Relaxed structures from a DFT study of an O vacancy near the interface of SiO2 on 4H-SiC(11-20)

They can include metastable forms and reference structures, such as a clean host or a free molecule. Learned potentials proposed many of the starting structures, and made any amorphous part.

A reaction's end (C80H6O57Si106), relaxed in r2SCAN:
249
Lattice="10.6618 0 0 0 10.0772 0 0.455 0.5969 26.1351" pbc="T T T"
C 8.1 2.112 0.519
Si 2.805 0.156 0.619
C 2.824 2.08 0.581
C 6.419 9.516 0.625
Si 8.118 0.211 0.715
Si 4.573 5.191 0.72
C 4.553 7.079 0.656
C 10.049 7.222 0.734
Si 6.345 7.622 0.666
Si 1.019 2.634 0.768
Si 6.328 2.725 0.769
C 0.933 4.531 0.778
C 6.338 4.597 0.814
Si 9.921 5.351 0.782
C 1.086 9.514 0.754
Si 1.175 7.668 0.885
Si 9.021 2.728 2.136
Si 5.448 0.147 2.167
Si 0.127 0.17 2.225
Si 3.697 2.668 2.185
C 3.686 4.551 2.238
C 7.271 7.105 2.222
Si 3.719 7.712 2.249
Si 9.047 7.769 2.233
C 3.675 9.616 2.193
C 9.015 9.657 2.228
C 5.462 2.036 2.256
C 0.12 2.053 2.259
C 9.028 4.619 2.265
Si 1.912 5.161 2.288
Si 7.25 5.221 2.308
C 1.983 7.032 2.368
Si 2.802 0.164 3.749
C 2.795 2.056 3.738
C 8.135 2.085 3.719
C 6.358 9.612 3.726
Si 8.129 0.192 3.761
Si 1.013 2.677 3.794
Si 6.352 2.679 3.782
C 1.018 4.558 3.816
C 6.35 4.569 3.81
Si 4.579 5.196 3.782
Si 9.912 5.209 3.806
C 4.612 7.096 3.774
C 9.916 7.112 3.782
Si 1.037 7.716 3.824
Si 6.38 7.729 3.767
C 1.029 9.606 3.763
Si 0.136 0.163 5.311
Si 5.466 0.162 5.288
C 0.131 2.054 5.325
C 5.466 2.054 5.313
Si 3.687 2.678 5.294
Si 9.019 2.688 5.295
C 3.689 4.568 5.315
C 9.021 4.575 5.331
Si 1.915 5.198 5.34
Si 7.244 5.203 5.334
C 1.923 7.094 5.348
C 7.255 7.099 5.31
Si 3.701 7.719 5.311
Si 9.026 7.729 5.319
C 3.69 9.608 5.292
C 9.016 9.62 5.301
Si 2.802 0.161 6.84
Si 8.131 0.166 6.845
C 2.798 2.055 6.835
C 8.13 2.06 6.84
C 4.587 7.094 6.843
Si 6.362 7.721 6.847
C 6.354 9.609 6.833
Si 1.021 2.679 6.865
Si 6.352 2.68 6.853
C 1.025 4.568 6.871
C 6.356 4.569 6.86
Si 4.581 5.199 6.853
Si 9.912 5.203 6.866
C 9.916 7.1 6.857
Si 1.031 7.72 6.873
C 1.023 9.609 6.851
C 5.464 2.054 8.388
C 10.793 2.057 8.407
Si 3.685 2.677 8.381
Si 9.018 2.682 8.393
C 3.691 4.566 8.387
C 9.024 4.57 8.397
Si 1.917 5.198 8.407
Si 7.248 5.2 8.392
C 1.921 7.095 8.403
C 7.252 7.095 8.383
Si 3.697 7.717 8.381
Si 9.027 7.721 8.395
C 3.688 9.605 8.38
C 9.018 9.61 8.385
Si 5.465 10.237 8.381
Si 10.795 10.24 8.395
C 2.792 2.048 9.913
C 8.128 2.055 9.936
Si 6.35 2.679 9.93
C 1.028 4.567 9.944
C 6.363 4.567 9.921
Si 4.585 5.194 9.924
Si 9.918 5.198 9.935
C 4.592 7.089 9.906
C 9.923 7.094 9.931
Si 1.033 7.719 9.94
Si 6.368 7.717 9.922
C 1.017 9.611 9.935
C 6.351 9.606 9.921
Si 2.795 10.234 9.925
Si 8.129 10.236 9.928
Si 1.018 2.68 9.954
Si 3.675 2.671 11.448
C 3.688 4.553 11.45
Si 3.704 7.705 11.438
C 5.451 2.05 11.462
C 10.788 2.069 11.518
Si 9.015 2.68 11.482
C 9.037 4.566 11.471
Si 1.922 5.197 11.483
Si 7.259 5.196 11.456
C 1.927 7.092 11.47
C 7.282 7.094 11.453
Si 9.052 7.721 11.476
C 3.68 9.596 11.465
C 9.013 9.61 11.465
Si 5.447 10.237 11.459
Si 10.79 10.247 11.481
C 4.649 7.03 12.906
C 2.767 2.037 12.958
C 8.098 2.034 13.027
Si 6.338 2.678 13.002
C 6.368 4.556 12.962
Si 4.591 5.146 12.989
Si 9.926 5.21 13.01
C 9.947 7.094 13.029
Si 1.074 7.728 13.027
Si 6.382 7.721 12.969
C 1.008 9.606 13.015
C 6.31 9.616 12.999
Si 2.776 10.232 13.01
Si 8.088 10.211 13.001
Si 1.041 2.715 13.066
C 1.078 4.611 13.064
Si 3.865 7.677 14.408
C 5.399 2.062 14.543
Si 3.615 2.647 14.486
Si 8.992 2.719 14.484
C 8.987 4.591 14.54
C 7.236 7.136 14.543
C 2.084 7.208 14.546
C 3.736 9.523 14.499
C 8.986 9.529 14.482
Si 10.697 10.195 14.508
C 10.743 2.016 14.577
C 3.777 4.522 14.591
Si 2.037 5.319 14.602
Si 7.137 5.251 14.551
Si 9.008 7.665 14.557
Si 5.46 10.238 14.587
H 8.505 9.921 15.386
H 2.964 2.123 15.702
O 5.742 2.785 15.767
O 0.981 5.053 15.808
O 4.765 7.271 15.759
O 3.068 9.48 15.825
Si 5.336 4.431 15.907
Si 10.035 5.29 15.941
O 9.697 6.898 15.889
O 0.564 9.465 15.869
O 6.208 9.494 15.861
O 0.465 2.377 15.971
Si 6.291 7.85 15.983
Si 1.789 8.408 15.971
O 8.575 2.3 16.055
Si 9.876 2.758 16.97
H 7.387 3.408 16.956
O 7.086 4.311 17.16
O 9.784 4.368 17.274
O 4.551 4.741 17.333
O 6.93 7.462 17.434
O 1.637 7.633 17.375
H 6.95 4.392 18.121
O 9.85 2.012 18.372
Si 4.502 4.401 18.9
Si 7.149 8.124 18.913
Si 1.66 7.883 18.966
O 8.565 8.919 18.963
O 5.828 9.026 19.132
O 3.917 2.941 19.19
O 3.217 8.181 19.268
O 0.563 9.021 19.335
O 6.018 4.432 19.502
O 3.85 0.479 19.612
O 3.641 5.456 19.738
Si 9.338 2.151 19.896
O 1.315 6.582 19.882
Si 4.396 9.086 19.869
O 7.79 2.602 19.965
Si 9.772 9.263 20.01
O 7.225 7.087 20.143
Si 3.319 1.845 20.194
O 1.714 2 20.234
O 9.563 0.698 20.523
Si 6.895 3.735 20.682
O 10.174 3.227 20.755
Si 2.424 5.772 20.752
Si 1.012 3.001 21.298
O 1.767 4.427 21.343
O 7.775 4.896 21.348
O 9.695 8.423 21.38
O 4.592 8.688 21.423
Si 7.186 6.375 21.595
O 3.736 1.93 21.752
O 5.942 3.183 21.819
O 3.027 6.628 21.992
O 5.654 6.374 22.132
Si 4.41 7.389 22.373
Si 5.009 2.212 22.684
O 1.043 2.325 22.776
O 8.104 7.02 22.752
Si 8.981 8.373 22.823
O 5.838 0.883 23.016
O 7.972 9.588 23.134
Si 7.157 0.655 23.933
O 8.031 2.027 23.927
O 4.412 7.886 23.906
O 4.536 2.918 24.04
O 10.028 3.746 24.036
O 10.136 8.297 23.958
Si 0.858 3.137 24.163
O 2.22 4.034 24.342
O 7.59 4.564 24.432
Si 8.629 3.294 24.743
Si 3.633 3.676 25.127
Si 3.965 8.347 25.379
Si 10.303 8.982 25.406
O 6.463 10.461 25.396
O 4.316 5.102 25.532
Si 7.772 5.792 25.506
O 7.455 7.417 25.469
O 0.97 9.956 25.526
O 3.868 9.986 25.476
O 9.148 10.116 25.524
O 0.763 2.452 25.631
H 6.012 2.886 25.74
O 9.383 5.643 25.675
O 2.475 7.74 25.701
H 1.916 5.527 26.044

A reaction's end (C80H6O57Si106), relaxed in r2SCAN:
249
Lattice="10.6618 0 0 0 10.0772 0 0.455 0.5969 26.1351" pbc="T T T"
C 8.105 2.11 0.52
Si 2.808 0.152 0.62
C 2.827 2.075 0.584
C 6.421 9.512 0.623
Si 8.121 0.208 0.714
Si 4.576 5.186 0.718
C 4.554 7.075 0.654
C 10.051 7.218 0.734
Si 6.347 7.618 0.665
Si 1.021 2.628 0.763
Si 6.332 2.72 0.767
C 0.936 4.525 0.777
C 6.341 4.593 0.812
Si 9.925 5.348 0.781
C 1.09 9.51 0.758
Si 1.177 7.665 0.886
Si 9.023 2.724 2.134
Si 5.451 0.143 2.165
Si 0.128 0.166 2.225
Si 3.7 2.663 2.184
C 3.688 4.547 2.238
C 7.273 7.101 2.223
Si 3.721 7.707 2.248
Si 9.049 7.765 2.232
C 3.678 9.611 2.195
C 9.016 9.652 2.229
C 0.122 2.05 2.257
C 5.464 2.032 2.256
C 9.03 4.615 2.265
Si 1.914 5.156 2.287
Si 7.252 5.217 2.306
C 1.984 7.027 2.37
Si 2.803 0.16 3.748
C 2.796 2.052 3.739
C 8.136 2.081 3.719
C 6.36 9.608 3.727
Si 8.13 0.187 3.76
Si 1.015 2.672 3.792
Si 6.354 2.674 3.781
C 1.019 4.554 3.817
C 6.352 4.564 3.811
Si 4.58 5.191 3.781
Si 9.913 5.205 3.805
C 4.613 7.092 3.774
C 9.917 7.107 3.783
Si 1.038 7.711 3.824
Si 6.382 7.724 3.766
C 1.03 9.601 3.764
Si 0.136 0.158 5.31
Si 5.467 0.157 5.287
C 0.131 2.049 5.324
C 5.466 2.05 5.313
Si 3.687 2.673 5.293
Si 9.02 2.684 5.293
C 3.69 4.564 5.316
C 9.021 4.571 5.331
Si 1.915 5.193 5.339
Si 7.245 5.198 5.334
C 1.924 7.089 5.349
C 7.255 7.095 5.312
Si 3.702 7.714 5.31
Si 9.026 7.724 5.318
C 3.691 9.603 5.293
C 9.016 9.615 5.301
Si 2.801 0.155 6.84
Si 8.13 0.161 6.844
C 2.798 2.05 6.836
C 8.13 2.055 6.839
C 4.586 7.089 6.845
Si 6.361 7.716 6.847
C 6.354 9.604 6.834
Si 1.02 2.674 6.864
Si 6.352 2.675 6.852
C 1.025 4.563 6.873
C 6.356 4.564 6.863
Si 4.58 5.194 6.854
Si 9.912 5.197 6.865
C 9.915 7.094 6.858
Si 1.031 7.715 6.873
C 1.023 9.604 6.852
C 5.463 2.049 8.388
C 10.792 2.051 8.407
Si 3.684 2.671 8.38
Si 9.017 2.676 8.39
C 3.691 4.56 8.389
C 9.022 4.565 8.398
Si 1.915 5.193 8.408
Si 7.246 5.194 8.396
C 1.919 7.089 8.406
C 7.251 7.09 8.386
Si 3.696 7.711 8.382
Si 9.025 7.715 8.395
C 3.687 9.6 8.381
C 9.016 9.604 8.385
Si 5.464 10.231 8.38
Si 10.794 10.235 8.394
C 2.789 2.043 9.913
C 8.126 2.049 9.933
Si 6.348 2.673 9.93
C 1.026 4.562 9.947
C 6.361 4.562 9.929
Si 4.582 5.188 9.927
Si 9.916 5.192 9.934
C 4.589 7.084 9.909
C 9.92 7.088 9.932
Si 1.031 7.714 9.941
Si 6.366 7.711 9.924
C 1.014 9.605 9.936
C 6.349 9.599 9.922
Si 2.793 10.228 9.924
Si 8.126 10.23 9.925
Si 1.016 2.675 9.953
Si 3.672 2.665 11.447
Si 3.701 7.699 11.44
C 5.448 2.044 11.461
C 10.783 2.063 11.517
Si 9.011 2.673 11.476
C 3.686 4.547 11.455
C 9.033 4.56 11.471
Si 1.92 5.192 11.487
Si 7.256 5.19 11.466
C 1.924 7.087 11.474
C 7.278 7.088 11.459
Si 9.048 7.715 11.475
C 3.677 9.59 11.466
C 9.01 9.604 11.464
Si 5.444 10.23 11.459
Si 10.787 10.24 11.481
C 4.643 7.023 12.911
C 2.76 2.031 12.954
C 8.092 2.026 13.018
Si 6.331 2.669 13.001
C 6.364 4.549 12.983
Si 4.586 5.14 12.995
Si 9.923 5.205 13.004
C 9.942 7.089 13.029
Si 1.07 7.722 13.031
Si 6.377 7.713 12.974
C 1.003 9.6 13.016
C 6.305 9.608 12.999
Si 2.772 10.226 13.009
Si 8.083 10.203 12.998
Si 1.038 2.71 13.064
C 1.075 4.606 13.071
Si 3.858 7.67 14.413
C 5.386 2.049 14.532
Si 3.606 2.636 14.48
Si 8.991 2.708 14.467
C 8.988 4.581 14.534
C 3.728 9.515 14.499
C 8.981 9.525 14.48
Si 10.694 10.19 14.508
C 10.741 2.013 14.575
C 3.774 4.514 14.597
Si 7.138 5.241 14.574
Si 2.033 5.313 14.614
C 7.23 7.127 14.553
C 2.077 7.2 14.556
Si 9.001 7.663 14.553
Si 5.452 10.228 14.584
H 8.498 9.914 15.384
H 2.955 2.113 15.697
O 5.713 2.766 15.757
O 0.977 5.04 15.827
O 4.761 7.267 15.761
O 3.062 9.476 15.826
Si 5.311 4.406 15.926
Si 10.036 5.29 15.921
O 9.694 6.894 15.883
O 0.559 9.464 15.871
O 6.203 9.491 15.861
O 8.567 2.272 16.031
O 0.447 2.39 15.972
Si 6.284 7.848 15.994
Si 1.783 8.406 15.98
H 7.388 3.211 16.903
Si 9.849 2.752 16.964
O 9.697 4.377 17.248
O 4.557 4.77 17.337
O 6.968 3.938 17.395
O 6.926 7.465 17.448
O 1.626 7.638 17.385
H 7.665 4.539 17.675
O 9.823 2.037 18.374
Si 4.531 4.386 18.903
Si 7.139 8.162 18.92
O 8.568 8.939 18.945
Si 1.659 7.894 18.978
O 4.088 2.853 19.118
O 5.811 9.071 19.11
O 3.237 8.12 19.265
O 0.574 9.057 19.328
O 3.724 10.506 19.643
O 5.944 4.584 19.651
O 3.473 5.314 19.674
Si 9.302 2.175 19.903
O 1.272 6.622 19.911
Si 4.381 9.079 19.866
O 7.763 2.642 19.968
Si 9.774 9.284 19.998
Si 3.362 1.876 20.161
O 1.771 2.152 20.19
O 7.218 7.159 20.172
O 9.542 0.716 20.511
Si 6.893 3.797 20.689
O 10.163 3.228 20.757
Si 2.375 5.771 20.754
Si 1.004 3.043 21.303
O 7.828 4.938 21.328
O 1.662 4.506 21.445
O 9.706 8.444 21.368
O 4.623 8.682 21.413
Si 7.209 6.397 21.6
O 3.799 1.992 21.709
O 6.034 3.216 21.897
O 3.065 6.623 21.95
O 5.686 6.381 22.164
Si 4.431 7.386 22.366
Si 5.05 2.237 22.681
O 1.055 2.316 22.762
O 8.131 7.033 22.761
Si 9 8.387 22.816
O 5.842 0.882 23.013
O 7.985 9.596 23.132
Si 7.159 0.653 23.929
O 8.037 2.021 23.936
O 4.4 7.888 23.898
O 10.158 8.311 23.949
O 4.538 2.902 24.047
O 10.036 3.736 24.031
Si 0.867 3.125 24.153
O 2.225 4.024 24.344
O 7.597 4.56 24.431
Si 8.636 3.291 24.741
Si 3.638 3.668 25.127
Si 3.965 8.344 25.374
Si 10.311 8.982 25.405
O 6.466 10.453 25.394
O 4.319 5.096 25.533
Si 7.776 5.789 25.503
O 7.46 7.414 25.47
O 0.978 9.954 25.53
O 3.87 9.983 25.479
O 9.155 10.112 25.528
O 0.768 2.444 25.626
H 6.017 2.878 25.739
O 9.388 5.639 25.674
O 2.477 7.735 25.703
H 1.918 5.521 26.043

A reaction's end (C80H6O57Si106), relaxed in r2SCAN:
249
Lattice="10.6618 0 0 0 10.0772 0 0.455 0.5969 26.1351" pbc="T T T"
C 8.116 2.111 0.515
Si 2.817 0.147 0.605
C 2.84 2.071 0.579
Si 6.353 7.622 0.648
C 6.43 9.518 0.608
Si 8.133 0.208 0.702
Si 4.582 5.186 0.712
C 4.562 7.074 0.652
C 10.059 7.218 0.732
C 1.093 9.51 0.737
Si 1.036 2.632 0.767
Si 6.344 2.722 0.764
C 0.947 4.528 0.763
C 6.347 4.594 0.804
Si 9.932 5.35 0.771
Si 1.18 7.668 0.882
Si 9.037 2.731 2.127
Si 0.141 0.174 2.211
Si 5.462 0.151 2.154
Si 3.713 2.668 2.178
C 3.699 4.553 2.232
C 7.283 7.11 2.207
Si 3.732 7.714 2.241
Si 9.059 7.773 2.223
C 3.688 9.617 2.182
C 9.029 9.66 2.217
C 5.477 2.039 2.252
C 0.136 2.058 2.258
C 9.042 4.622 2.256
Si 1.926 5.165 2.275
Si 7.264 5.226 2.294
C 1.996 7.036 2.362
Si 2.817 0.172 3.737
Si 8.145 0.201 3.747
C 2.812 2.065 3.733
C 8.151 2.094 3.71
C 6.374 9.621 3.715
Si 1.03 2.686 3.787
Si 6.369 2.688 3.774
C 1.034 4.568 3.806
C 6.367 4.578 3.801
Si 4.595 5.205 3.772
Si 9.928 5.219 3.792
C 4.628 7.105 3.765
C 9.931 7.121 3.772
Si 1.052 7.725 3.813
Si 6.395 7.737 3.753
C 1.044 9.615 3.751
Si 0.153 0.178 5.298
Si 5.484 0.176 5.276
C 0.149 2.068 5.317
C 5.484 2.069 5.307
Si 3.706 2.693 5.284
Si 9.037 2.703 5.281
C 3.708 4.583 5.309
C 9.039 4.59 5.317
Si 1.934 5.213 5.326
Si 7.263 5.218 5.322
C 1.942 7.109 5.337
C 7.272 7.114 5.299
Si 3.719 7.734 5.299
Si 9.043 7.744 5.305
C 3.708 9.622 5.281
C 9.033 9.635 5.288
Si 2.821 0.181 6.827
Si 8.15 0.186 6.83
C 2.819 2.076 6.826
C 8.149 2.08 6.826
Si 6.372 2.7 6.846
Si 4.603 5.219 6.845
Si 9.935 5.224 6.845
C 4.607 7.114 6.833
C 9.936 7.12 6.841
Si 6.381 7.741 6.835
C 1.043 9.63 6.839
C 6.373 9.629 6.823
Si 1.041 2.7 6.853
C 1.048 4.589 6.859
C 6.377 4.589 6.854
Si 1.051 7.741 6.858
C 0.153 2.083 8.396
C 5.485 2.08 8.386
Si 3.708 2.703 8.367
Si 9.039 2.708 8.372
C 3.718 4.592 8.385
C 9.049 4.596 8.374
Si 1.943 5.225 8.391
Si 7.274 5.226 8.382
C 1.943 7.121 8.388
C 7.274 7.121 8.375
Si 3.719 7.742 8.367
Si 9.048 7.748 8.377
C 3.708 9.63 8.367
C 9.037 9.636 8.37
Si 0.153 10.267 8.38
Si 5.485 10.262 8.371
C 2.818 2.082 9.898
C 8.148 2.085 9.911
Si 1.043 2.713 9.94
Si 6.374 2.707 9.93
C 1.063 4.6 9.93
C 6.392 4.597 9.918
Si 4.62 5.226 9.922
Si 9.946 5.23 9.902
C 4.617 7.12 9.893
C 9.946 7.126 9.91
Si 6.39 7.75 9.913
Si 1.056 7.752 9.921
C 1.038 9.644 9.922
C 6.37 9.638 9.913
Si 2.817 10.265 9.909
Si 8.147 10.268 9.909
Si 3.707 2.71 11.426
Si 9.032 2.717 11.447
C 9.067 4.604 11.428
Si 7.287 5.234 11.448
C 1.954 7.13 11.45
Si 3.729 7.739 11.421
C 3.702 9.63 11.449
C 9.03 9.647 11.445
C 5.478 2.086 11.478
C 10.804 2.107 11.501
C 3.744 4.591 11.468
Si 1.979 5.236 11.459
C 7.3 7.132 11.45
Si 9.072 7.761 11.451
Si 5.47 10.271 11.457
Si 10.804 10.285 11.465
C 2.774 2.074 12.904
Si 10.025 5.26 12.916
C 4.665 7.069 12.902
C 8.116 2.071 12.982
Si 6.363 2.722 13.034
Si 1.056 2.755 13.05
C 6.414 4.595 12.993
C 1.139 4.653 13.018
Si 4.638 5.193 13.033
C 9.97 7.141 12.992
Si 6.403 7.749 12.98
Si 1.087 7.779 12.997
C 1.021 9.652 13
C 6.326 9.655 13.002
Si 8.105 10.249 12.981
Si 2.786 10.275 12.977
Si 3.596 2.634 14.43
Si 9.035 2.752 14.411
C 9.182 4.619 14.396
Si 3.855 7.755 14.371
Si 7.415 5.237 14.454
C 2.082 7.255 14.516
Si 9.025 7.703 14.535
C 3.731 9.597 14.471
C 9 9.564 14.46
Si 10.714 10.229 14.507
C 10.767 2.044 14.574
C 5.397 2.129 14.59
C 3.72 4.55 14.623
Si 2.009 5.373 14.577
C 7.256 7.119 14.557
Si 5.474 10.281 14.6
H 8.508 9.946 15.362
H 2.909 2.107 15.624
H 7.053 4.496 15.629
O 4.715 7.39 15.72
O 1.012 5.085 15.826
O 9.728 6.929 15.847
O 3.041 9.549 15.784
O 6.228 9.498 15.831
O 8.491 2.361 15.929
O 5.56 2.88 15.853
Si 10.066 5.323 15.878
O 0.552 9.481 15.873
O 0.376 2.446 15.983
Si 6.27 7.84 15.997
Si 1.794 8.443 15.956
Si 4.698 4.279 16.206
O 5.681 5.426 16.823
Si 9.714 2.819 16.92
O 9.612 4.442 17.179
O 1.681 7.631 17.34
O 3.76 4.009 17.512
O 6.92 7.609 17.47
H 6.233 5.14 17.564
O 9.692 2.088 18.328
Si 1.71 7.741 18.948
Si 4.289 3.942 19.035
Si 7.069 8.23 18.96
O 8.533 8.93 19.036
O 3.32 7.846 19.238
O 5.735 9.157 19.176
O 5.885 4.245 19.263
O 0.596 8.871 19.341
O 4.159 2.413 19.476
O 1.325 6.428 19.826
Si 9.244 2.103 19.878
Si 4.305 8.932 19.914
O 3.311 10.183 19.876
O 7.673 2.439 20.014
O 3.467 4.921 19.993
Si 9.815 9.207 20.011
O 7.054 7.149 20.159
O 1.684 2.145 20.305
Si 3.186 1.585 20.428
O 9.675 0.671 20.451
Si 6.742 3.651 20.534
O 10.032 3.188 20.769
Si 2.305 5.627 20.852
O 7.625 4.848 21.15
Si 0.845 3.012 21.38
O 9.724 8.396 21.396
O 4.62 8.542 21.444
Si 7.108 6.32 21.55
O 1.439 4.495 21.596
O 5.74 3.182 21.693
O 3.639 1.67 21.971
O 2.985 6.552 22
O 5.618 6.246 22.191
Si 4.382 7.271 22.405
Si 4.99 2.17 22.689
O 8.091 6.945 22.677
O 0.932 2.243 22.814
Si 8.968 8.301 22.813
O 5.927 0.908 22.98
O 7.98 9.532 23.138
Si 7.213 0.643 23.921
O 8.107 2.006 23.92
O 4.391 7.817 23.919
O 10.108 8.228 23.97
O 4.603 2.917 24.055
O 10.055 3.783 24.073
Si 0.858 3.106 24.18
O 2.248 3.962 24.325
O 7.602 4.549 24.423
Si 8.653 3.291 24.744
Si 3.661 3.652 25.124
O 7.45 7.411 25.447
Si 3.966 8.328 25.378
Si 10.306 8.96 25.393
O 6.486 10.473 25.378
O 4.317 5.092 25.531
Si 7.774 5.786 25.492
O 0.974 9.939 25.509
O 3.882 9.97 25.465
O 9.157 10.101 25.514
O 0.764 2.434 25.652
H 6.032 2.875 25.737
O 9.382 5.656 25.674
O 2.476 7.728 25.703
H 1.929 5.519 26.027

A reaction's end (C80H6O57Si106), relaxed in r2SCAN:
249
Lattice="10.6618 0 0 0 10.0772 0 0.455 0.5969 26.1351" pbc="T T T"
C 8.098 2.113 0.518
Si 2.801 0.156 0.618
C 2.823 2.079 0.575
C 6.412 9.518 0.612
Si 8.113 0.211 0.711
Si 4.568 5.19 0.721
C 4.548 7.078 0.661
C 10.045 7.221 0.74
Si 6.339 7.623 0.662
Si 1.017 2.632 0.761
Si 6.325 2.723 0.765
C 0.928 4.529 0.776
C 6.332 4.595 0.813
Si 9.916 5.351 0.783
C 1.083 9.513 0.756
Si 1.172 7.668 0.887
Si 9.015 2.727 2.134
Si 5.442 0.147 2.161
Si 0.12 0.169 2.223
Si 3.692 2.667 2.181
C 3.679 4.55 2.239
C 7.264 7.106 2.222
Si 9.04 7.769 2.234
C 3.668 9.615 2.194
C 9.007 9.656 2.227
C 5.457 2.035 2.254
C 0.115 2.053 2.255
C 9.021 4.618 2.267
Si 1.906 5.16 2.288
Si 7.243 5.221 2.308
Si 3.713 7.711 2.252
C 1.977 7.03 2.371
Si 2.794 0.163 3.748
C 2.788 2.055 3.736
C 8.127 2.084 3.718
C 6.35 9.612 3.725
Si 8.121 0.191 3.759
Si 1.006 2.676 3.791
Si 6.345 2.678 3.781
C 1.01 4.557 3.817
C 6.343 4.568 3.814
Si 4.571 5.195 3.783
Si 9.903 5.208 3.807
C 4.604 7.095 3.778
C 9.907 7.111 3.785
Si 1.029 7.715 3.825
Si 6.372 7.728 3.768
C 1.02 9.605 3.764
Si 0.125 0.162 5.31
Si 5.457 0.161 5.287
C 0.121 2.053 5.323
C 5.456 2.054 5.313
Si 3.677 2.677 5.292
Si 9.009 2.687 5.293
C 3.68 4.567 5.318
C 9.011 4.574 5.332
Si 1.905 5.197 5.34
Si 7.234 5.202 5.34
C 7.244 7.099 5.315
Si 3.692 7.718 5.314
Si 9.015 7.728 5.321
C 3.681 9.607 5.293
C 9.005 9.619 5.301
C 1.913 7.093 5.351
Si 2.79 0.159 6.839
Si 8.119 0.165 6.844
C 2.786 2.054 6.833
C 8.117 2.059 6.838
C 6.342 9.607 6.835
Si 1.008 2.678 6.862
Si 6.34 2.679 6.855
C 1.013 4.567 6.872
C 6.344 4.569 6.873
Si 4.569 5.197 6.859
Si 9.9 5.202 6.866
C 4.575 7.093 6.85
C 9.903 7.099 6.86
Si 1.019 7.719 6.874
Si 6.35 7.719 6.852
C 1.011 9.608 6.852
C 5.449 2.053 8.39
C 10.778 2.056 8.404
Si 3.671 2.675 8.378
Si 9.002 2.681 8.389
C 3.68 4.565 8.394
C 9.01 4.569 8.397
Si 1.904 5.197 8.408
Si 7.234 5.199 8.41
C 1.907 7.094 8.407
C 7.238 7.094 8.394
Si 3.684 7.714 8.388
Si 9.013 7.72 8.397
C 3.674 9.603 8.38
C 9.003 9.609 8.385
Si 5.451 10.235 8.382
Si 10.78 10.239 8.394
C 2.775 2.046 9.906
C 8.107 2.054 9.929
Si 6.332 2.676 9.935
C 1.015 4.566 9.945
Si 4.572 5.191 9.935
Si 9.9 5.198 9.932
C 4.578 7.085 9.918
C 9.906 7.094 9.935
Si 1.018 7.719 9.942
Si 6.353 7.714 9.934
C 1 9.61 9.937
C 6.335 9.603 9.926
Si 2.78 10.23 9.922
Si 8.11 10.236 9.925
Si 1 2.679 9.95
C 6.348 4.566 9.954
Si 3.655 2.668 11.439
C 5.432 2.05 11.466
C 10.756 2.069 11.51
Si 8.988 2.681 11.472
C 3.683 4.55 11.463
C 9.014 4.568 11.464
Si 1.914 5.198 11.481
Si 7.24 5.191 11.503
C 1.914 7.092 11.473
C 7.26 7.092 11.475
Si 3.691 7.697 11.453
Si 9.032 7.724 11.478
C 3.665 9.587 11.461
C 8.99 9.611 11.463
Si 5.43 10.234 11.463
Si 10.766 10.247 11.48
C 2.717 2.018 12.915
C 4.629 7.019 12.944
C 8.073 2.036 13.016
Si 6.312 2.675 13.013
C 1.051 4.616 13.041
Si 4.562 5.132 13.027
Si 9.931 5.221 12.975
C 9.931 7.104 13.024
Si 1.055 7.734 13.025
Si 6.365 7.716 12.997
C 0.983 9.607 13.015
C 6.286 9.619 13.01
Si 2.748 10.227 12.987
Si 8.066 10.214 12.998
Si 1.006 2.717 13.053
C 6.366 4.547 13.071
Si 3.837 7.706 14.43
C 5.33 2.081 14.529
Si 3.524 2.593 14.452
Si 8.981 2.731 14.455
C 9.05 4.603 14.486
C 2.057 7.211 14.549
C 3.702 9.548 14.485
C 8.968 9.542 14.477
Si 10.679 10.2 14.514
C 10.719 2.018 14.58
C 3.615 4.456 14.568
Si 1.962 5.318 14.587
Si 7.265 5.267 14.624
C 7.23 7.144 14.581
Si 9.002 7.684 14.561
Si 5.429 10.262 14.592
H 5.561 5.607 15.095
H 8.484 9.932 15.38
H 2.889 2.045 15.665
O 5.608 2.883 15.72
O 0.964 5.052 15.84
O 4.718 7.401 15.816
O 3.005 9.523 15.792
Si 5.018 4.453 15.872
Si 10.024 5.302 15.926
O 9.696 6.91 15.883
O 0.517 9.458 15.882
O 6.208 9.548 15.858
O 0.395 2.399 15.98
O 8.497 2.353 16.014
Si 6.277 7.907 16.016
Si 1.758 8.419 15.968
O 6.987 4.776 16.268
H 7.478 3.995 16.57
Si 9.783 2.774 16.961
O 9.656 4.391 17.242
O 4.464 4.745 17.36
O 1.662 7.631 17.365
O 6.937 7.547 17.455
O 9.78 2.031 18.359
Si 4.583 4.347 18.915
Si 7.185 8.171 18.942
Si 1.743 7.833 18.96
O 8.627 8.923 18.988
O 3.961 2.894 19.183
O 3.316 8.105 19.228
O 5.885 9.105 19.182
O 6.14 4.324 19.331
O 0.645 8.957 19.373
O 3.781 10.504 19.599
O 3.788 5.385 19.845
O 1.422 6.504 19.837
Si 9.364 2.129 19.919
Si 4.426 9.077 19.871
Si 9.851 9.24 20.026
O 7.809 2.487 20.094
Si 3.326 1.819 20.185
O 1.726 2.007 20.219
O 7.226 7.115 20.154
O 9.704 0.686 20.518
Si 6.911 3.714 20.619
O 10.202 3.24 20.732
Si 2.508 5.729 20.768
Si 1.031 2.998 21.293
O 7.771 4.888 21.299
O 1.813 4.407 21.366
O 9.729 8.409 21.396
O 4.601 8.687 21.429
Si 7.198 6.364 21.586
O 3.745 1.884 21.743
O 5.875 3.254 21.745
O 3.047 6.625 22.009
O 5.676 6.378 22.15
Si 4.43 7.389 22.382
Si 5.021 2.243 22.647
O 8.127 6.996 22.747
O 1.04 2.319 22.772
Si 8.991 8.357 22.825
O 5.885 0.934 22.98
O 7.978 9.574 23.13
Si 7.177 0.662 23.917
O 8.069 2.022 23.925
O 4.424 7.891 23.914
O 4.543 2.931 24.016
O 10.038 3.761 24.038
O 10.137 8.284 23.97
Si 0.862 3.135 24.156
O 2.223 4.03 24.34
O 7.59 4.558 24.431
Si 8.641 3.298 24.742
Si 3.64 3.673 25.115
Si 3.963 8.347 25.382
Si 10.301 8.979 25.411
O 6.468 10.467 25.378
O 4.315 5.101 25.532
Si 7.765 5.79 25.504
O 7.447 7.415 25.466
O 0.968 9.952 25.529
O 3.869 9.987 25.48
O 9.147 10.113 25.526
O 0.762 2.449 25.625
H 6.009 2.881 25.737
O 9.376 5.645 25.679
O 2.473 7.74 25.703
H 1.91 5.526 26.043
